Relaxed crystal structures

YC (C2/m), relaxed in r2SCAN+rVV10:
{"group": "C2/m", "cell": {"a": 12.123, "b": 3.529, "c": 8.871, "beta": 131.07}, "sites": [["Y", "4i", 0.0633, 0, 0.367], ["Y", "4i", 0.2999, 0, 0.8879], ["C", "4i", 0.3798, 0, 0.2062], ["C", "4i", 0.4241, 0, 0.4012]]}

MoC (P63/mmc), relaxed in r2SCAN+rVV10:
{"group": "P6_3/mmc", "cell": {"a": 3.01, "c": 10.604}, "sites": [["Mo", "4f", "1/3", "2/3", 0.1198], ["C", "2a", 0, 0, 0], ["C", "2d", "1/3", "2/3", 0.75]]}

TaC (P63/mmc), relaxed in r2SCAN+rVV10:
{"group": "P6_3/mmc", "cell": {"a": 3.13, "c": 10.652}, "sites": [["Ta", "4f", "1/3", "2/3", 0.1157], ["C", "2a", 0, 0, 0], ["C", "2d", "1/3", "2/3", 0.75]]}

TaC (P63/mmc), relaxed in r2SCAN+rVV10:
{"group": "P6_3/mmc", "cell": {"a": 3.14, "c": 20.949}, "sites": [["C", "2a", 0, 0, 0], ["Ta", "4f", "1/3", "2/3", 0.0635], ["C", "4f", "1/3", "2/3", 0.623], ["Ta", "4e", 0, 0, 0.1821], ["C", "2c", "1/3", "2/3", 0.25]]}

VC (P63/mmc), relaxed in r2SCAN+rVV10:
{"group": "P6_3/mmc", "cell": {"a": 2.914, "c": 19.42}, "sites": [["C", "2a", 0, 0, 0], ["V", "4f", "1/3", "2/3", 0.0635], ["C", "4f", "1/3", "2/3", 0.6237], ["V", "4e", 0, 0, 0.182], ["C", "2c", "1/3", "2/3", 0.25]]}

TaC (P63/mmc), relaxed in r2SCAN+rVV10:
{"group": "P6_3/mmc", "cell": {"a": 3.144, "c": 31.208}, "sites": [["C", "2a", 0, 0, 0], ["Ta", "4f", "1/3", "2/3", 0.0405], ["C", "4f", "1/3", "2/3", 0.5824], ["Ta", "4e", 0, 0, 0.1249], ["C", "4f", "1/3", "2/3", 0.165], ["Ta", "4f", "1/3", "2/3", 0.7045], ["C", "2b", 0, 0, 0.25]]}

TaC (P63/mmc), relaxed in vdW-DF-cx:
{"group": "P6_3/mmc", "cell": {"a": 3.14, "c": 31.212}, "sites": [["C", "2a", 0, 0, 0], ["Ta", "4f", "1/3", "2/3", 0.0405], ["C", "4f", "1/3", "2/3", 0.5823], ["Ta", "4e", 0, 0, 0.1247], ["C", "4f", "1/3", "2/3", 0.1649], ["Ta", "4f", "1/3", "2/3", 0.7044], ["C", "2b", 0, 0, 0.25]]}

PaC (Fm-3m), relaxed in r2SCAN+rVV10:
{"group": "Fm-3m", "cell": {"a": 5.072}, "sites": [["Pa", "4a", 0, 0, 0], ["C", "4b", 0.5, 0.5, 0.5]]}

HfC (P63/mmc), relaxed in r2SCAN+rVV10:
{"group": "P6_3/mmc", "cell": {"a": 3.273, "c": 32.119}, "sites": [["Hf", "2a", 0, 0, 0], ["C", "4f", "1/3", "2/3", 0.0415], ["Hf", "4f", "1/3", "2/3", 0.5834], ["C", "4e", 0, 0, 0.1246], ["Hf", "4f", "1/3", "2/3", 0.1665], ["C", "4f", "1/3", "2/3", 0.7072], ["Hf", "2b", 0, 0, 0.25]]}

TaC (Fm-3m), relaxed in r2SCAN+rVV10:
{"group": "Fm-3m", "cell": {"a": 4.454}, "sites": [["Ta", "4a", 0, 0, 0], ["C", "4b", 0.5, 0.5, 0.5]]}
